Relaxed structures from a DFT study of MoF5 adsorbed on Mo(110) precovered with 7.1 F per nm²

They can include metastable forms and reference structures, such as a clean host or a free molecule. Learned potentials proposed many of the starting structures, and made any amorphous part.

A slab (F13Mo65, net moment 0.5 μB), relaxed in rev-vdW-DF2 with the first 32 atoms held:
78
Lattice="10.9074 0 0 -3.6358 10.2836 0 0 0 25" pbc="T T F"
Mo 0 0 6
Mo 2.727 0 6
Mo 5.454 0 6
Mo 8.181 0 6
Mo -0.909 2.571 6
Mo 1.818 2.571 6
Mo 4.545 2.571 6
Mo 7.272 2.571 6
Mo -1.818 5.142 6
Mo 0.909 5.142 6
Mo 3.636 5.142 6
Mo 6.363 5.142 6
Mo -2.727 7.713 6
Mo 0 7.713 6
Mo 2.727 7.713 6
Mo 5.454 7.713 6
Mo 0.909 1.285 8.226
Mo 3.636 1.285 8.226
Mo 6.363 1.285 8.226
Mo 9.089 1.285 8.226
Mo 0 3.856 8.226
Mo 2.727 3.856 8.226
Mo 5.454 3.856 8.226
Mo 8.181 3.856 8.226
Mo -0.909 6.427 8.226
Mo 1.818 6.427 8.226
Mo 4.545 6.427 8.226
Mo 7.272 6.427 8.226
Mo -1.818 8.998 8.226
Mo 0.909 8.998 8.226
Mo 3.636 8.998 8.226
Mo 6.363 8.998 8.226
Mo 6.332 5.106 10.442
Mo 9.065 5.144 10.448
Mo 3.595 5.155 10.447
Mo 8.181 7.708 10.402
Mo 2.767 0.035 10.452
Mo 7.292 2.546 10.482
Mo -0.901 2.574 10.475
Mo 1.8 2.588 10.507
Mo 4.559 2.565 10.477
Mo 0.874 5.149 10.49
Mo -0.005 7.722 10.468
Mo 2.715 7.713 10.489
Mo 5.449 7.7 10.475
Mo -3.617 10.28 10.461
Mo 1.856 10.272 10.482
Mo 4.56 10.274 10.452
Mo 9.162 1.178 12.646
Mo 0.882 1.302 12.649
Mo 3.671 1.286 12.559
Mo 8.196 3.809 12.592
Mo 5.329 3.938 12.588
Mo 1.733 6.418 12.644
Mo 4.561 6.417 12.629
Mo 7.206 6.376 12.644
Mo 3.737 9.045 12.628
Mo -1.756 9.059 12.627
Mo 6.393 1.272 12.686
Mo 2.809 3.85 12.677
Mo -0.173 3.96 12.655
Mo -1.055 6.449 12.677
Mo 0.925 8.944 12.677
Mo 6.518 8.954 12.662
F 4.823 0.397 14.113
F 2.385 2.108 14.063
F 6.641 3.13 14.066
F 1.496 4.704 14.102
F 7.688 0.484 14.171
F -0.354 2.135 14.152
F 4.077 7.668 14.222
F 1.389 7.708 14.29
Mo -2.725 7.732 14.697
F -1.545 9.384 14.735
F 7.027 6.073 14.761
F -1.083 6.517 14.798
F 6.547 8.956 14.792
F -2.713 7.744 16.603

A slab (F13Mo65, net moment 0.5 μB), relaxed in rev-vdW-DF2 with the first 32 atoms held:
78
Lattice="10.9074 0 0 -3.6358 10.2836 0 0 0 25" pbc="T T F"
Mo 0 0 6
Mo 2.727 0 6
Mo 5.454 0 6
Mo 8.181 0 6
Mo -0.909 2.571 6
Mo 1.818 2.571 6
Mo 4.545 2.571 6
Mo 7.272 2.571 6
Mo -1.818 5.142 6
Mo 0.909 5.142 6
Mo 3.636 5.142 6
Mo 6.363 5.142 6
Mo -2.727 7.713 6
Mo 0 7.713 6
Mo 2.727 7.713 6
Mo 5.454 7.713 6
Mo 0.909 1.285 8.226
Mo 3.636 1.285 8.226
Mo 6.363 1.285 8.226
Mo 9.089 1.285 8.226
Mo 0 3.856 8.226
Mo 2.727 3.856 8.226
Mo 5.454 3.856 8.226
Mo 8.181 3.856 8.226
Mo -0.909 6.427 8.226
Mo 1.818 6.427 8.226
Mo 4.545 6.427 8.226
Mo 7.272 6.427 8.226
Mo -1.818 8.998 8.226
Mo 0.909 8.998 8.226
Mo 3.636 8.998 8.226
Mo 6.363 8.998 8.226
Mo 9.07 5.154 10.444
Mo -2.725 7.711 10.42
Mo -0.018 7.727 10.444
Mo 4.555 10.277 10.444
Mo 2.752 0.046 10.46
Mo -0.905 2.574 10.485
Mo 1.796 2.584 10.503
Mo 4.543 2.572 10.466
Mo 7.282 2.551 10.473
Mo 6.328 5.103 10.46
Mo 0.879 5.163 10.492
Mo 3.616 5.158 10.504
Mo 2.726 7.709 10.485
Mo 5.464 7.699 10.457
Mo -3.62 10.278 10.457
Mo 1.84 10.28 10.473
Mo 9.163 1.129 12.622
Mo 3.648 1.322 12.58
Mo 5.423 3.832 12.58
Mo 8.204 3.825 12.592
Mo 7.217 6.385 12.628
Mo 0.946 8.986 12.592
Mo 3.81 8.982 12.622
Mo -1.796 9.062 12.628
Mo 0.864 1.307 12.653
Mo 6.314 1.321 12.692
Mo 2.78 3.818 12.675
Mo -0.172 3.995 12.654
Mo -0.985 6.48 12.713
Mo 1.629 6.543 12.654
Mo 4.509 6.463 12.653
Mo 6.459 8.931 12.689
F 4.785 0.3 14.107
F 7.599 0.412 14.12
F 2.353 2.043 14.116
F -0.379 2.2 14.123
F 6.766 3.104 14.108
F 1.476 4.742 14.076
F 4.31 4.812 14.115
F 3.251 7.338 14.122
F 6.988 6.073 14.745
Mo 8.152 7.732 14.705
F -1.571 9.377 14.745
F -1.089 6.547 14.83
F 6.484 8.917 14.819
F 8.159 7.727 16.614

A slab (F13Mo65, net moment 0.5 μB), relaxed in rev-vdW-DF2 with the first 32 atoms held:
78
Lattice="10.9074 0 0 -3.6358 10.2836 0 0 0 25" pbc="T T F"
Mo 0 0 6
Mo 2.727 0 6
Mo 5.454 0 6
Mo 8.181 0 6
Mo -0.909 2.571 6
Mo 1.818 2.571 6
Mo 4.545 2.571 6
Mo 7.272 2.571 6
Mo -1.818 5.142 6
Mo 0.909 5.142 6
Mo 3.636 5.142 6
Mo 6.363 5.142 6
Mo -2.727 7.713 6
Mo 0 7.713 6
Mo 2.727 7.713 6
Mo 5.454 7.713 6
Mo 0.909 1.285 8.226
Mo 3.636 1.285 8.226
Mo 6.363 1.285 8.226
Mo 9.089 1.285 8.226
Mo 0 3.856 8.226
Mo 2.727 3.856 8.226
Mo 5.454 3.856 8.226
Mo 8.181 3.856 8.226
Mo -0.909 6.427 8.226
Mo 1.818 6.427 8.226
Mo 4.545 6.427 8.226
Mo 7.272 6.427 8.226
Mo -1.818 8.998 8.226
Mo 0.909 8.998 8.226
Mo 3.636 8.998 8.226
Mo 6.363 8.998 8.226
Mo 1.798 2.543 10.416
Mo 7.252 2.579 10.449
Mo 9.986 2.57 10.431
Mo 3.645 5.134 10.409
Mo 2.769 7.694 10.447
Mo 5.499 7.732 10.435
Mo 5.47 0.004 10.478
Mo 8.191 0.009 10.479
Mo 4.528 2.569 10.464
Mo 0.915 5.125 10.48
Mo 6.354 5.141 10.475
Mo 9.083 5.135 10.484
Mo -2.697 7.704 10.492
Mo 0.037 7.708 10.486
Mo -3.618 10.279 10.513
Mo -0.887 10.267 10.506
Mo 3.604 1.249 12.61
Mo 6.318 1.274 12.647
Mo 0.828 1.36 12.624
Mo 0.038 3.813 12.631
Mo 2.68 3.769 12.632
Mo 8.19 3.785 12.606
Mo -0.832 6.435 12.624
Mo 4.627 6.496 12.648
Mo 6.439 8.932 12.609
Mo 3.7 8.986 12.591
Mo 8.99 1.347 12.652
Mo 5.379 3.829 12.654
Mo 1.998 6.401 12.665
Mo 7.271 6.407 12.662
Mo -1.708 8.922 12.684
Mo 1.052 8.883 12.655
F 10.275 0.397 14.046
F 7.566 0.343 14.119
F 4.862 0.431 14.103
F 2.095 0.475 14.075
F -0.433 5.076 14.223
F 7.782 5.083 14.22
F -0.409 8.137 14.166
F 7.615 8.096 14.156
F 2.488 3.466 14.746
Mo 3.658 5.115 14.686
F 5.281 3.887 14.779
F 2.018 6.328 14.794
F 4.899 6.711 14.762
F 3.639 5.118 16.593

A slab (F13Mo65, net moment 0.5 μB), relaxed in rev-vdW-DF2 with the first 32 atoms held:
78
Lattice="10.9074 0 0 -3.6358 10.2836 0 0 0 25" pbc="T T F"
Mo 0 0 6
Mo 2.727 0 6
Mo 5.454 0 6
Mo 8.181 0 6
Mo -0.909 2.571 6
Mo 1.818 2.571 6
Mo 4.545 2.571 6
Mo 7.272 2.571 6
Mo -1.818 5.142 6
Mo 0.909 5.142 6
Mo 3.636 5.142 6
Mo 6.363 5.142 6
Mo -2.727 7.713 6
Mo 0 7.713 6
Mo 2.727 7.713 6
Mo 5.454 7.713 6
Mo 0.909 1.285 8.226
Mo 3.636 1.285 8.226
Mo 6.363 1.285 8.226
Mo 9.089 1.285 8.226
Mo 0 3.856 8.226
Mo 2.727 3.856 8.226
Mo 5.454 3.856 8.226
Mo 8.181 3.856 8.226
Mo -0.909 6.427 8.226
Mo 1.818 6.427 8.226
Mo 4.545 6.427 8.226
Mo 7.272 6.427 8.226
Mo -1.818 8.998 8.226
Mo 0.909 8.998 8.226
Mo 3.636 8.998 8.226
Mo 6.363 8.998 8.226
Mo 6.339 5.102 10.439
Mo 3.595 5.155 10.446
Mo -2.726 7.708 10.402
Mo -3.616 10.278 10.441
Mo 2.776 0.032 10.457
Mo 7.296 2.549 10.513
Mo -0.909 2.573 10.476
Mo 1.81 2.594 10.484
Mo 4.562 2.565 10.473
Mo 0.889 5.148 10.456
Mo 9.064 5.14 10.464
Mo 0 7.718 10.463
Mo 2.724 7.713 10.489
Mo 5.457 7.696 10.479
Mo 1.849 10.272 10.477
Mo 4.578 10.275 10.488
Mo 0.877 1.315 12.592
Mo 3.682 1.281 12.568
Mo 8.208 3.824 12.639
Mo 5.331 3.928 12.586
Mo -0.096 3.975 12.634
Mo 1.711 6.386 12.643
Mo 4.567 6.399 12.625
Mo 7.218 6.355 12.643
Mo -1.743 9.038 12.626
Mo 3.718 9.021 12.621
Mo 6.37 1.24 12.667
Mo 9.261 1.18 12.674
Mo 2.803 3.817 12.677
Mo -1.046 6.471 12.669
Mo 0.939 8.93 12.687
Mo 6.533 8.972 12.675
F 6.605 3.072 14.046
F 4.782 0.347 14.135
F 7.696 0.465 14.132
F 2.33 2.058 14.07
F 1.505 4.675 14.119
F 9.411 2.958 14.161
F 4.121 7.665 14.218
F 1.433 7.691 14.288
Mo -2.713 7.716 14.696
F -1.529 9.362 14.735
F 7.049 6.049 14.76
F -1.072 6.5 14.793
F 6.555 8.935 14.799
F -2.724 7.724 16.603

A slab (F13Mo65, net moment 0.4 μB), relaxed in rev-vdW-DF2 with the first 32 atoms held:
78
Lattice="10.9074 0 0 -3.6358 10.2836 0 0 0 25" pbc="T T F"
Mo 0 0 6
Mo 2.727 0 6
Mo 5.454 0 6
Mo 8.181 0 6
Mo -0.909 2.571 6
Mo 1.818 2.571 6
Mo 4.545 2.571 6
Mo 7.272 2.571 6
Mo -1.818 5.142 6
Mo 0.909 5.142 6
Mo 3.636 5.142 6
Mo 6.363 5.142 6
Mo -2.727 7.713 6
Mo 0 7.713 6
Mo 2.727 7.713 6
Mo 5.454 7.713 6
Mo 0.909 1.285 8.226
Mo 3.636 1.285 8.226
Mo 6.363 1.285 8.226
Mo 9.089 1.285 8.226
Mo 0 3.856 8.226
Mo 2.727 3.856 8.226
Mo 5.454 3.856 8.226
Mo 8.181 3.856 8.226
Mo -0.909 6.427 8.226
Mo 1.818 6.427 8.226
Mo 4.545 6.427 8.226
Mo 7.272 6.427 8.226
Mo -1.818 8.998 8.226
Mo 0.909 8.998 8.226
Mo 3.636 8.998 8.226
Mo 6.363 8.998 8.226
Mo 1.812 2.576 10.393
Mo 3.64 5.184 10.411
Mo 0.01 7.715 10.442
Mo 2.7 0.007 10.458
Mo 5.438 0.011 10.486
Mo 8.158 0.002 10.465
Mo 4.536 2.587 10.482
Mo 7.272 2.57 10.476
Mo 9.994 2.557 10.464
Mo -1.792 5.128 10.469
Mo 6.388 5.128 10.457
Mo 0.913 5.158 10.482
Mo 2.73 7.739 10.493
Mo 5.448 7.711 10.515
Mo 8.188 7.683 10.497
Mo 7.231 10.246 10.451
Mo 6.336 1.247 12.642
Mo 0.838 1.261 12.642
Mo 9.11 1.252 12.63
Mo 0.137 3.788 12.623
Mo 5.394 3.866 12.609
Mo 8.204 3.87 12.624
Mo 2.792 3.965 12.638
Mo 4.593 6.349 12.622
Mo 7.283 6.331 12.574
Mo -1.725 8.909 12.623
Mo 0.787 9.127 12.607
Mo 3.446 1.371 12.677
Mo -0.865 6.474 12.723
Mo 1.774 6.488 12.656
Mo 3.633 9.065 12.654
Mo 6.301 9.133 12.707
F 5.99 7.187 14.041
F 8.566 5.62 14.133
F 3.326 7.253 14.059
F 2.288 9.81 14.131
F 8.602 2.518 14.22
F 5.905 2.622 14.21
F -3.086 8.916 14.195
F 0.502 6.535 14.328
Mo 1.81 2.654 14.692
F 0.144 3.822 14.747
F 2.983 4.3 14.746
F 0.556 1.1 14.76
F 3.442 1.436 14.814
F 1.827 2.697 16.597

A slab (F8Mo64), relaxed in rev-vdW-DF2 with the first 32 atoms held:
72
Lattice="10.9074 0 0 -3.6358 10.2836 0 0 0 25" pbc="T T F"
Mo 0 0 6
Mo 2.727 0 6
Mo 5.454 0 6
Mo 8.181 0 6
Mo -0.909 2.571 6
Mo 1.818 2.571 6
Mo 4.545 2.571 6
Mo 7.272 2.571 6
Mo -1.818 5.142 6
Mo 0.909 5.142 6
Mo 3.636 5.142 6
Mo 6.363 5.142 6
Mo -2.727 7.713 6
Mo 0 7.713 6
Mo 2.727 7.713 6
Mo 5.454 7.713 6
Mo 0.909 1.285 8.226
Mo 3.636 1.285 8.226
Mo 6.363 1.285 8.226
Mo 9.089 1.285 8.226
Mo 0 3.856 8.226
Mo 2.727 3.856 8.226
Mo 5.454 3.856 8.226
Mo 8.181 3.856 8.226
Mo -0.909 6.427 8.226
Mo 1.818 6.427 8.226
Mo 4.545 6.427 8.226
Mo 7.272 6.427 8.226
Mo -1.818 8.998 8.226
Mo 0.909 8.998 8.226
Mo 3.636 8.998 8.226
Mo 6.363 8.998 8.226
Mo 2.713 0 10.435
Mo 5.432 -0.001 10.436
Mo 8.164 0.021 10.443
Mo 10.883 0.017 10.446
Mo 6.367 5.126 10.439
Mo -1.82 5.155 10.417
Mo 3.617 5.159 10.444
Mo 5.437 7.718 10.437
Mo 8.179 7.708 10.443
Mo 4.556 2.543 10.516
Mo 7.275 2.549 10.524
Mo 1.824 2.567 10.521
Mo 9.993 2.576 10.512
Mo 0.91 5.138 10.512
Mo 0.003 7.705 10.478
Mo 2.718 7.72 10.462
Mo -0.22 3.926 12.627
Mo 5.358 4.033 12.629
Mo 8.189 3.959 12.625
Mo 4.64 6.41 12.586
Mo -0.945 6.45 12.636
Mo 7.296 6.518 12.552
Mo 0.738 8.991 12.576
Mo 3.552 9.025 12.568
Mo 6.346 9.033 12.559
Mo -1.924 9.063 12.574
Mo 0.938 1.227 12.687
Mo 3.668 1.246 12.67
Mo 9.079 1.184 12.737
Mo 2.826 3.898 12.706
Mo 1.807 6.367 12.709
Mo 6.406 1.095 12.778
F -0.308 2.181 14.124
F 2.371 2.186 14.093
F 0.549 7.357 14.13
F 3.45 7.378 14.069
F 6.752 3.652 14.156
F 5 1.297 14.312
F 1.929 4.913 14.287
F 7.82 1.259 14.376
